Relaxed structures from a DFT study of an O vacancy near the interface of amorphous HfO2 on amorphous In3GaZn2O8

They can include metastable forms and reference structures, such as a clean host or a free molecule. Learned potentials proposed many of the starting structures, and made any amorphous part.

A reaction's end (Ga10Hf40In30O159Zn20), relaxed in r2SCAN:
259
Lattice="11 0 0 0 11 0 0 0 26.6804" pbc="T T T"
O 7.964 0.979 0.026
O 4.413 5.63 0.348
In 1.728 9.291 0.254
O 3.488 8.253 0.636
Ga 0.926 4.086 0.703
O 10.554 5.4 0.902
In 9.666 1.87 0.973
Zn 5.018 1.6 1.088
O 0.433 7.818 1.129
O 7.492 9.663 1.405
O 6.979 5.456 1.566
O 8.903 7.375 1.631
Zn 6.935 7.625 1.583
In 9.703 9.409 1.8
O 0.589 2.685 1.943
O 2.007 5.084 1.921
In 4.813 9.79 1.878
O 0.778 10.239 1.932
In 3.738 6.584 2.071
Zn 7.254 0.413 2.23
In 1.802 1.02 2.345
In 8.903 5.3 2.345
O 3.562 2.201 2.427
Zn 5.903 4.122 2.392
Ga 0.782 6.455 2.372
O 9.275 0.413 2.497
O 6.386 2.294 2.462
O 9.125 3.229 2.769
O 5.336 7.812 2.78
O 3.115 10.48 3.141
Zn 3.054 3.889 3.268
O 2.162 7.324 3.278
O 4.635 5.1 3.448
O 5.877 10.797 3.626
O 10.581 5.893 3.657
In 1.603 9.197 3.806
Zn 4.365 0.976 3.851
Zn 7.715 2.421 3.937
O 10.343 9.104 3.918
In 10.974 3.525 3.991
O 0.694 1.36 4.279
O 7.966 5.679 4.262
In 9.983 0.143 4.546
In 5.782 6.644 4.638
In 9.282 7.393 4.672
O 1.884 3.959 4.79
O 7.319 8.135 4.846
O 8.076 0.742 4.978
In 6.675 9.969 5.363
O 3.531 1.422 5.487
O 7.051 3.118 5.653
O 9.803 3.705 5.675
O 3.885 6.92 5.753
Ga 8.085 4.677 5.851
O 1.887 9.153 5.872
In 1.573 1.336 6.243
In 2.626 5.284 6.222
O 6.313 5.523 6.322
O 4.776 9.723 6.404
O 10.756 0.092 6.533
O 9.894 7.993 6.557
Ga 3.429 8.45 6.651
Zn 5.491 3.603 6.832
Ga 4.27 0.446 6.882
In 7.644 1.476 6.963
Zn 0.328 9.203 7.007
O 7.518 10.393 7.227
O 5.584 1.59 7.418
O 3.815 4.211 7.494
O 8.787 5.368 7.458
O 1.011 5.591 7.451
In 10.557 4.044 7.692
O 2.727 0.377 7.857
O 0.862 2.353 7.944
Ga 9.119 7.117 7.934
O 9.093 2.348 8.103
Zn 6.437 6.054 8.132
O 2.987 8.102 8.458
In 10.334 0.602 8.575
O 7.521 7.612 8.74
O 6.36 4.062 8.769
O 0.538 9.768 8.897
Zn 1.396 6.711 8.997
In 7.04 9.733 9.112
O 10.38 7.052 9.277
Zn 5.425 1.346 9.429
Zn 2.095 2.072 9.411
In 4.349 4.454 9.539
In 2.655 9.966 9.477
O 4.938 10.422 9.593
O 7.291 1.183 9.72
O 5.329 6.397 9.745
O 9.085 10.052 9.741
In 8.026 3.368 9.767
O 10.043 4.278 9.81
O 3.99 2.462 9.907
O 2.673 5.643 10.187
Ga 10.52 8.805 10.285
O 10.454 1.247 10.523
In 3.743 7.367 10.659
O 2.294 0.541 10.753
Ga 9.787 5.941 10.791
O 1.277 7.896 10.76
In 6.981 7.082 11.025
O 6.586 9.102 11.139
O 1.642 3.028 11.193
O 7.987 5.284 11.161
In 8.566 0.59 11.266
O 9.144 7.689 11.337
In 10.608 3.075 11.639
O 3.48 9.175 11.554
Ga 5.104 10.149 11.569
O 8.495 2.718 11.776
Zn 0.761 0.399 11.878
In 3.554 1.964 11.966
O 4.029 4.093 12.104
In 2.034 4.865 12.083
O 10.821 9.697 12.082
O 5.414 0.908 12.229
O 10.859 5.277 12.182
O 5.234 6.82 12.446
In 1.343 8.333 12.808
Zn 8.082 4.263 12.908
O 8.041 10.686 13.02
In 9.113 8.803 13.119
O 10.772 1.509 13.163
Ga 4.975 5.161 13.22
O 2.259 6.486 13.445
O 2.57 0.998 13.569
O 5.16 9.858 13.642
O 6.4 4.159 13.745
O 1.184 3.9 13.937
O 10.66 7.564 13.942
Zn 5.793 8.033 13.928
O 7.653 7.659 13.992
Hf 6.342 0.406 14.2
O 9.243 4.641 14.401
Hf 0.052 5.642 14.396
Zn 3.353 10.375 14.351
Zn 9.747 0.723 14.693
Hf 1.149 2.042 14.698
O 2.233 8.771 14.71
O 5.198 1.938 15.042
O 4.33 5.309 14.982
O 8.056 0.374 15.394
Hf 3.101 6.945 15.381
O 0.446 10.938 15.366
Zn 8.291 6.714 15.502
O 4.866 7.973 15.64
O 10.39 2.416 15.696
Hf 5.836 3.889 15.714
O 1.497 5.832 15.956
O 5.801 10.754 16.144
O 2.442 2.427 16.22
O 7.499 2.776 16.334
O 7.008 5.408 16.349
O 10 5.971 16.278
O 3.066 10.762 16.293
Hf 9.236 3.904 16.412
Hf 1.327 9.731 16.634
Hf 4.328 1.233 16.812
O 7.625 7.921 17.011
Hf 5.791 8.919 17.164
Hf 7.782 0.9 17.312
O 4.72 3.387 17.311
O 2.505 7.823 17.312
O 10.79 8.283 17.367
O 0.068 4.077 17.63
O 9.481 10.656 17.65
Hf 0.609 6.413 17.714
Hf 1.939 3.295 17.925
O 8.582 4.593 18.24
O 5.935 1.258 18.29
Hf 7.058 5.998 18.322
Hf 9.018 8.78 18.308
O 9.166 2.006 18.355
O 5.28 7.351 18.373
O 4.469 9.868 18.502
O 7.211 10.007 18.478
O 1.262 10.634 18.456
O 3.334 1.885 18.642
O 2.163 5.142 18.744
O 0.831 2.077 19.124
Hf 10.441 0.504 19.263
Hf 3.55 8.101 19.272
Hf 5.232 2.984 19.404
O 5.957 4.813 19.351
Hf 9.994 3.619 19.464
O 10.629 5.812 19.53
O 8.33 7.146 19.466
O 1.413 7.651 19.693
Hf 2.498 0.585 20.006
O 9.981 9.44 19.991
Hf 5.913 10.679 20.01
O 6.765 2.394 20.543
O 4.503 0.997 20.663
Hf 1.493 5.733 20.656
O 3.586 6.616 20.669
O 2.724 9.613 20.67
O 9.8 1.886 20.814
O 8.695 4.423 20.806
O 5.147 9.01 20.87
O 0.655 0.107 20.986
O 0.496 3.941 21.018
O 4.222 3.668 21.077
Hf 9.269 6.294 21.142
Hf 0.691 9.01 21.177
O 7.376 10.66 21.329
O 2.306 1.861 21.611
O 0.075 6.926 21.89
Hf 0.377 2.086 22.055
Hf 7.461 3.375 22.063
O 8.023 7.596 22.063
Hf 4.383 5.442 22.16
O 6.397 5.103 22.371
Hf 4.135 2.125 22.548
O 2.257 5.576 22.534
Hf 3.941 8.995 22.49
Hf 8.212 9.535 22.64
O 1.981 8.471 22.767
O 10.225 9.382 22.78
O 4.212 10.932 22.997
O 8.829 5.35 23.134
O 4.897 7.263 23.204
O 6.077 2.261 23.299
O 8.627 2.632 23.597
O 4.045 4.024 23.599
O 0.588 0.642 23.701
Hf 7.208 6.579 23.72
O 0.327 3.185 23.782
Hf 1.377 6.813 23.846
O 7.189 8.634 24.186
O 8.544 10.79 24.316
O 3.132 1.773 24.364
Hf 9.679 4.161 24.603
O 3.798 9.092 24.724
Hf 10.481 10.235 24.677
O 10.932 5.867 24.908
Hf 4.029 0.054 25.02
O 5.764 5.711 24.992
O 2.856 6.248 25.041
Hf 7.163 1.981 25.071
O 0.606 8.465 25.213
O 5.987 0.167 25.323
Hf 1.178 1.856 25.252
O 8.384 6.394 25.488
Hf 4.013 4.226 25.58
Hf 4.509 7.354 25.593
O 8.062 3.654 25.829
Hf 7.389 9.799 25.98
O 10.867 0.546 26.204
O 5.37 2.78 26.15
O 10.673 3.119 26.208
O 2.265 3.461 26.235
O 9.372 9.119 26.226
O 2.442 0.214 26.319
Hf 10.09 7.109 26.347
Zn 6.998 5.175 26.389
O 6.113 8.233 26.502

A reaction's end (Ga10H2Hf40In30O159Zn20), relaxed in HSE06:
261
Lattice="11 0 0 0 11 0 0 0 26.6804" pbc="T T T"
O 4.323 5.761 0.284
In 1.791 9.289 0.254
H 5.041 0.45 0.601
H 4.296 0.625 0.665
Ga 0.832 4.058 0.726
O 3.601 8.362 0.699
O 10.512 5.426 0.889
In 9.659 1.76 0.958
O 0.418 7.812 1.114
O 6.489 10.148 1.143
Zn 5.011 2.496 1.298
O 7.018 5.206 1.409
Zn 6.864 7.211 1.354
O 8.805 7.431 1.583
In 9.885 9.308 1.831
O 0.554 2.597 1.891
O 0.863 10.22 1.927
O 1.919 5.034 1.984
In 3.701 6.436 2.09
In 4.865 9.42 2.214
In 8.902 5.255 2.307
O 9.173 0.203 2.428
Zn 7.204 0.413 2.404
In 1.802 1.009 2.396
Ga 0.747 6.462 2.394
O 3.523 2.214 2.506
O 6.31 2.264 2.73
O 9.136 3.147 2.731
O 5.439 7.51 2.772
Zn 6.248 4.256 2.96
O 3.229 10.45 3.041
O 2.178 7.333 3.223
Zn 3.001 3.862 3.41
O 4.571 5.03 3.519
O 10.472 5.922 3.649
O 5.868 10.628 3.727
Zn 4.466 0.986 3.86
O 10.456 9.069 3.937
In 1.702 9.202 3.861
In 10.951 3.454 4.007
Zn 7.867 2.389 4.063
O 7.637 5.312 4.087
O 0.688 1.336 4.278
In 10.018 0.065 4.58
In 5.723 6.57 4.744
In 9.361 7.429 4.74
O 1.818 3.914 4.903
O 7.352 7.967 4.924
O 8.107 0.65 5.004
O 3.541 1.335 5.476
In 6.746 9.835 5.459
O 7.049 3.037 5.739
O 9.748 3.702 5.651
Ga 8.029 4.641 5.849
O 3.857 6.868 5.815
O 1.956 9.117 5.913
In 1.593 1.36 6.264
In 2.606 5.232 6.324
O 6.307 5.46 6.385
O 4.819 9.659 6.454
O 10.805 0.102 6.564
O 9.919 8.048 6.619
Ga 3.464 8.405 6.731
Ga 4.28 0.387 6.885
Zn 5.494 3.535 6.927
In 7.648 1.413 7.008
Zn 0.391 9.226 7.045
O 7.548 10.348 7.288
O 8.804 5.401 7.397
O 5.586 1.523 7.452
O 0.987 5.573 7.507
O 3.821 4.183 7.568
In 10.526 4.029 7.689
O 2.745 0.369 7.869
O 0.875 2.372 7.953
Ga 9.13 7.126 7.956
O 9.099 2.319 8.115
Zn 6.484 6.01 8.19
O 3.013 8.1 8.532
In 10.36 0.595 8.596
O 6.373 4.036 8.831
O 7.53 7.596 8.77
O 0.562 9.772 8.946
Zn 1.376 6.681 9.062
In 7.064 9.708 9.171
O 10.367 7.042 9.312
Zn 2.114 2.093 9.425
Zn 5.429 1.318 9.457
In 2.672 9.989 9.5
In 4.366 4.448 9.6
O 4.957 10.4 9.627
O 7.305 1.176 9.758
In 8.039 3.33 9.791
O 10.015 4.274 9.81
O 5.343 6.376 9.782
O 9.102 10.048 9.781
O 4.012 2.461 9.944
O 2.698 5.649 10.229
Ga 10.531 8.797 10.315
O 10.46 1.249 10.534
In 3.76 7.38 10.641
O 2.309 0.553 10.771
Ga 9.775 5.936 10.813
O 1.25 7.871 10.799
In 6.983 7.069 11.054
O 1.649 3.043 11.203
O 7.99 5.286 11.192
O 6.584 9.079 11.171
In 8.589 0.589 11.284
O 9.139 7.685 11.362
In 10.621 3.078 11.626
O 3.48 9.162 11.562
Ga 5.105 10.137 11.591
O 8.519 2.713 11.794
Zn 0.766 0.399 11.881
In 3.562 1.964 11.978
O 4.028 4.088 12.13
In 2.043 4.867 12.102
O 10.833 9.697 12.111
O 5.412 0.902 12.243
O 10.864 5.261 12.185
O 5.249 6.817 12.468
In 1.336 8.319 12.822
Zn 8.087 4.253 12.923
O 8.059 10.69 13.029
In 9.12 8.805 13.121
O 10.797 1.53 13.164
Ga 4.975 5.166 13.229
O 2.252 6.486 13.464
O 2.591 1.01 13.576
O 5.167 9.867 13.65
O 6.399 4.167 13.756
O 1.209 3.916 13.948
O 10.66 7.561 13.943
Zn 5.804 8.041 13.934
O 7.668 7.712 14.037
Hf 6.35 0.419 14.192
O 9.251 4.657 14.413
Hf 0.067 5.647 14.394
Zn 3.357 10.376 14.351
Zn 9.765 0.752 14.698
Hf 1.168 2.054 14.687
O 2.226 8.779 14.713
O 4.337 5.328 14.986
O 5.218 1.954 15.053
O 8.059 0.437 15.385
Hf 3.105 6.96 15.383
O 0.458 10.96 15.378
Zn 8.307 6.727 15.512
O 4.864 7.99 15.646
O 10.42 2.443 15.687
Hf 5.842 3.915 15.718
O 1.512 5.844 15.963
O 5.817 10.774 16.142
O 2.461 2.43 16.213
O 7.503 2.818 16.343
O 10.023 5.988 16.272
O 3.08 10.771 16.292
Hf 9.256 3.914 16.409
O 6.993 5.446 16.352
Hf 1.342 9.752 16.634
Hf 4.33 1.252 16.802
O 7.632 7.943 17.03
Hf 5.8 8.943 17.156
Hf 7.784 0.938 17.298
O 4.705 3.411 17.302
O 2.499 7.847 17.314
O 10.789 8.313 17.375
O 0.094 4.111 17.621
Hf 0.611 6.44 17.699
O 9.468 10.689 17.65
Hf 1.967 3.33 17.9
O 8.606 4.644 18.216
O 5.937 1.288 18.281
O 9.206 2.059 18.285
Hf 7.074 6.032 18.314
Hf 9.02 8.817 18.314
O 5.286 7.393 18.377
O 4.48 9.9 18.491
O 7.209 10.038 18.475
O 1.269 10.667 18.457
O 3.345 1.917 18.635
O 2.168 5.171 18.744
O 0.87 2.118 19.107
Hf 10.461 0.553 19.226
O 5.957 4.848 19.32
Hf 3.557 8.145 19.265
Hf 5.234 3.021 19.377
Hf 10.018 3.658 19.433
O 10.651 5.85 19.524
O 8.343 7.185 19.471
O 1.423 7.691 19.707
Hf 2.489 0.649 20.012
O 9.978 9.488 19.998
Hf 5.896 10.713 19.983
O 6.78 2.456 20.503
Hf 1.5 5.766 20.638
O 4.505 1.054 20.651
O 9.819 1.921 20.724
O 8.695 4.474 20.74
O 3.59 6.657 20.653
O 2.714 9.665 20.663
O 5.125 9.049 20.856
O 0.648 0.159 20.979
O 4.23 3.714 21.05
O 0.472 3.979 21.029
Hf 9.28 6.321 21.126
Hf 0.693 9.062 21.16
O 7.348 10.677 21.318
O 2.29 1.908 21.634
O 0.084 6.967 21.888
Hf 7.482 3.449 21.999
Hf 0.331 2.122 22.054
Hf 4.406 5.505 22.132
O 8.033 7.6 22.069
O 6.408 5.167 22.351
Hf 4.137 2.196 22.514
O 2.265 5.642 22.517
Hf 3.929 9.034 22.475
Hf 8.215 9.53 22.582
O 1.965 8.544 22.776
O 10.222 9.408 22.791
O 4.165 10.988 22.954
O 8.833 5.349 23.078
O 6.152 2.292 23.249
O 4.875 7.313 23.187
O 8.86 2.581 23.308
O 4.045 4.066 23.537
O 0.552 0.671 23.709
O 0.417 3.23 23.787
Hf 7.219 6.588 23.758
Hf 1.342 6.871 23.793
O 7.193 8.695 24.144
O 8.536 10.883 24.241
O 3.147 1.859 24.371
Hf 9.728 4.187 24.519
Hf 7.498 1.732 24.72
O 3.838 9.146 24.717
Hf 10.477 10.254 24.688
Hf 4.034 0.12 24.945
O 10.935 5.901 24.888
O 5.728 5.746 24.958
O 2.834 6.326 25
O 6 0.238 25.193
O 0.554 8.506 25.237
Hf 1.174 1.88 25.251
O 8.404 6.355 25.44
O 8.019 3.549 25.454
Hf 3.826 4.375 25.488
Hf 4.537 7.397 25.581
Hf 7.302 9.83 25.971
O 10.89 0.538 26.201
O 10.599 3.114 26.182
O 2.175 3.519 26.232
O 2.456 0.206 26.257
O 5.237 3.158 26.27
Zn 6.702 4.66 26.295
Hf 10.026 7.115 26.315
O 9.272 9.183 26.281
O 6.236 8.099 26.422
O 8.022 0.988 26.574

A reaction's end (Ga10H2Hf40In30O159Zn20), relaxed in HSE06:
261
Lattice="11 0 0 0 11 0 0 0 26.6804" pbc="T T T"
O 7.935 0.989 0.061
H 4.327 1.097 0.24
O 4.356 5.761 0.339
In 1.726 9.194 0.263
H 5.075 10.361 0.499
O 3.471 8.215 0.709
Ga 0.879 4.081 0.765
O 10.538 5.397 0.936
In 9.671 1.854 0.976
Zn 5.035 2.184 1.094
O 0.411 7.788 1.127
O 7.058 5.348 1.469
Zn 6.931 7.424 1.47
O 7.45 9.65 1.451
O 8.89 7.368 1.588
In 9.63 9.417 1.804
In 1.958 0.959 1.859
O 0.619 2.583 1.914
O 0.719 10.233 1.896
O 1.952 5.079 2
In 4.842 9.514 2.015
In 3.669 6.517 2.112
Zn 7.229 0.466 2.163
In 8.929 5.288 2.372
Ga 0.746 6.479 2.424
O 9.234 0.425 2.499
O 3.54 2.224 2.492
O 6.423 2.344 2.496
Zn 6.006 4.223 2.562
O 9.182 3.222 2.792
O 5.375 7.641 2.784
O 3.128 10.451 2.915
Zn 3.017 3.858 3.346
O 2.131 7.399 3.266
O 4.607 5.074 3.501
O 5.796 10.771 3.512
O 10.504 6.003 3.68
In 1.529 9.293 3.692
Zn 4.23 0.905 3.84
O 10.256 9.121 3.896
Zn 7.759 2.427 3.967
In 0.004 3.353 4.027
O 0.637 1.307 4.349
O 7.892 5.649 4.252
In 9.928 0.135 4.537
In 5.747 6.627 4.704
In 9.223 7.415 4.677
O 1.825 4.032 4.806
O 7.266 8.136 4.869
O 8.001 0.707 4.968
In 6.624 9.984 5.304
O 3.457 1.333 5.505
O 7.054 3.117 5.677
O 9.796 3.699 5.657
O 3.81 6.938 5.697
O 1.825 9.333 5.743
Ga 8.089 4.67 5.861
In 1.515 1.114 6.269
In 2.588 5.296 6.257
O 4.724 9.735 6.296
O 6.314 5.538 6.367
O 10.624 0.024 6.548
Ga 3.329 8.506 6.52
O 9.887 7.921 6.561
Ga 4.248 0.426 6.909
Zn 5.501 3.619 6.882
In 7.608 1.449 6.969
Zn 0.298 9.172 6.987
O 7.404 10.383 7.207
O 5.55 1.598 7.407
O 3.831 4.285 7.51
O 8.801 5.31 7.47
O 1.005 5.521 7.516
In 10.566 3.974 7.677
O 2.73 0.288 7.913
O 0.838 2.247 7.932
Ga 9.141 7.042 7.952
O 9.069 2.319 8.082
Zn 6.363 6.061 8.188
O 2.803 8.126 8.249
In 10.291 0.579 8.579
O 7.531 7.562 8.748
O 6.328 4.092 8.82
O 0.469 9.765 8.878
Zn 1.464 6.732 9.002
In 7.021 9.666 9.089
O 10.396 7.025 9.302
Zn 5.412 1.331 9.42
Zn 2.12 1.939 9.37
In 2.61 9.794 9.533
In 4.301 4.474 9.557
O 5.005 10.399 9.578
O 7.28 1.262 9.729
O 9.026 10.045 9.741
In 8.014 3.367 9.756
O 10.028 4.239 9.802
O 5.262 6.427 9.841
O 3.976 2.464 9.897
O 2.656 5.659 10.262
Ga 10.492 8.803 10.269
O 10.414 1.198 10.529
O 2.307 0.452 10.747
O 1.314 8.029 10.723
Ga 9.791 5.907 10.789
In 6.998 7.059 10.995
In 3.769 7.184 11.144
O 1.639 2.966 11.195
O 8 5.272 11.173
O 6.632 9.075 11.16
In 8.509 0.586 11.253
O 9.152 7.665 11.338
O 3.562 9.15 11.543
Ga 5.152 10.134 11.54
In 10.601 3.03 11.587
O 8.505 2.708 11.773
Zn 0.749 0.385 11.855
In 3.554 1.922 11.931
O 4.034 4.068 12.121
In 2.023 4.784 12.116
O 10.795 9.688 12.094
O 5.415 0.885 12.226
O 10.867 5.236 12.177
O 5.399 6.751 12.553
In 1.31 8.319 12.795
Zn 8.039 4.214 12.91
O 8.053 10.704 13.028
In 9.113 8.803 13.092
O 10.821 1.522 13.164
O 2.592 6.596 13.18
Ga 4.967 5.099 13.281
O 2.612 1.013 13.57
O 5.197 9.862 13.675
O 6.385 4.096 13.803
O 10.688 7.493 13.871
O 1.226 3.938 13.961
Zn 5.865 8.056 13.983
O 7.724 7.752 14.108
Hf 6.358 0.418 14.214
Zn 3.369 10.374 14.336
O 9.188 4.603 14.423
Hf 10.965 5.582 14.38
Zn 9.785 0.744 14.703
Hf 1.187 2.038 14.692
O 2.228 8.772 14.66
O 4.317 5.306 15.018
O 5.208 1.929 15.098
O 8.075 0.45 15.393
Hf 3.13 7.001 15.353
O 0.489 10.96 15.396
Zn 8.287 6.725 15.576
O 10.438 2.449 15.672
O 4.889 7.983 15.675
Hf 5.824 3.898 15.776
O 1.478 5.923 15.828
O 2.459 2.389 16.238
O 5.863 10.772 16.189
O 10.002 5.955 16.263
O 3.115 10.728 16.292
O 7.484 2.806 16.391
Hf 9.248 3.874 16.444
O 6.963 5.446 16.389
Hf 1.368 9.745 16.675
Hf 4.343 1.218 16.851
O 7.639 7.939 17.072
Hf 5.81 8.939 17.204
Hf 7.784 0.917 17.321
O 4.673 3.391 17.345
O 2.488 7.836 17.273
O 10.795 8.296 17.387
O 0.129 4.117 17.608
Hf 0.64 6.421 17.652
O 9.47 10.688 17.675
Hf 2.006 3.318 17.921
O 8.629 4.657 18.232
O 5.947 1.274 18.331
O 9.236 2.078 18.265
Hf 7.079 6.028 18.354
O 5.309 7.397 18.432
Hf 9.04 8.812 18.351
O 4.492 9.903 18.525
O 7.22 10.027 18.522
O 1.284 10.677 18.475
O 3.361 1.895 18.68
O 2.175 5.189 18.708
O 0.889 2.135 19.132
Hf 10.48 0.568 19.239
O 5.979 4.814 19.332
Hf 5.245 3.001 19.448
Hf 10.044 3.681 19.446
Hf 3.615 8.154 19.387
O 10.681 5.884 19.515
O 8.348 7.19 19.504
O 1.5 7.73 19.754
O 10.014 9.495 20.009
Hf 5.896 10.702 20.032
Hf 2.499 0.671 20.08
O 6.808 2.437 20.546
Hf 1.53 5.79 20.636
O 3.625 6.563 20.641
O 4.51 1.029 20.727
O 9.829 1.945 20.726
O 2.719 9.715 20.744
O 8.717 4.49 20.758
O 5.074 9.039 20.903
O 0.643 0.188 21.002
O 0.495 3.999 21.029
O 4.287 3.689 21.135
Hf 9.302 6.341 21.146
Hf 0.712 9.08 21.2
O 7.329 10.65 21.377
O 2.307 1.919 21.705
O 0.105 6.994 21.891
Hf 7.489 3.47 22.03
Hf 0.336 2.147 22.071
O 8.057 7.623 22.098
Hf 4.397 5.5 22.215
O 6.415 5.196 22.386
O 2.262 5.647 22.527
Hf 4.155 2.157 22.639
Hf 3.92 9.133 22.603
Hf 8.222 9.542 22.656
O 1.976 8.567 22.825
O 10.227 9.437 22.811
O 4.247 0.039 23.138
O 8.853 5.368 23.091
O 4.819 7.372 23.227
O 6.184 2.332 23.312
O 8.852 2.621 23.353
O 4.034 4.048 23.606
O 0.575 0.696 23.716
O 0.418 3.262 23.804
Hf 7.253 6.592 23.788
Hf 1.362 6.871 23.828
O 7.271 8.66 24.23
O 8.564 10.916 24.308
O 3.159 1.829 24.51
Hf 9.716 4.224 24.566
Hf 10.505 10.27 24.705
Hf 7.491 1.749 24.789
O 3.784 9.188 24.844
O 10.95 5.915 24.918
O 5.746 5.812 24.965
O 2.837 6.3 25.027
Hf 4.081 0.148 25.24
O 6.088 0.212 25.188
Hf 1.154 1.939 25.241
O 0.59 8.508 25.231
O 8.42 6.255 25.485
O 8.097 3.52 25.578
Hf 3.888 4.365 25.574
Hf 4.508 7.402 25.619
Hf 7.332 9.81 26.053
O 10.817 0.621 26.185
O 10.643 3.164 26.215
O 9.332 9.145 26.217
O 5.416 3.318 26.274
O 2.224 3.491 26.308
Zn 6.816 4.795 26.318
Hf 10.044 7.106 26.372
O 2.325 0.194 26.452
O 6.169 8.165 26.488
